Relaxed surfaces of K2Ba3Nb2Re2O13 (Cmcm)

Miller indices refer to the conventional cell with roughly a = 5.7 Å, b = 37.5 Å, c = 5.7 Å. A slab's termination, or an adsorbate's site, needn't be the most stable one. Unless it was free, the lattice is the bulk crystal's, which may come from another functional.

A (010) slab (6 Ba, 4 K, 4 Nb, 26 O and 4 Re atoms), relaxed in r2SCAN:
44
Lattice="5.6785 0 0 0 5.6789 0 0 0 31.9103" pbc="T T F"
O 2.839 1.42 7.919
O 0 4.259 7.947
Ba 0 1.42 7.983
Ba 2.839 4.259 8.022
O 1.406 0.005 9.906
O 4.273 0.005 9.906
Re 2.839 1.42 9.948
O 1.406 2.834 9.906
O 4.273 2.834 9.906
Nb 0 4.259 9.968
Ba 0 1.42 12.035
O 2.839 1.42 11.959
O 0 4.259 11.952
K 2.839 4.259 12.029
Nb 2.839 1.42 14.012
O 1.4 2.841 13.958
O 4.279 2.841 13.958
Re 0 4.259 13.988
O 1.4 5.677 13.958
O 4.279 5.677 13.958
O 0 4.259 15.947
K 2.839 4.259 15.926
K 0 1.42 15.985
O 2.839 1.42 15.963
Re 2.839 1.42 17.923
Nb 0 4.259 17.898
O 1.44 0.002 17.953
O 4.239 0.002 17.953
O 1.44 2.837 17.953
O 4.239 2.837 17.953
K 0 1.42 19.881
Ba 2.839 4.259 19.876
O 2.839 1.42 19.959
O 0 4.259 19.952
Nb 2.839 1.42 21.941
O 1.434 2.845 22.005
O 4.245 2.845 22.005
Re 0 4.259 21.963
O 1.434 5.674 22.005
O 4.245 5.674 22.005
Ba 0 1.42 23.888
Ba 2.839 4.259 23.927
O 2.839 1.42 23.963
O 0 4.259 23.992
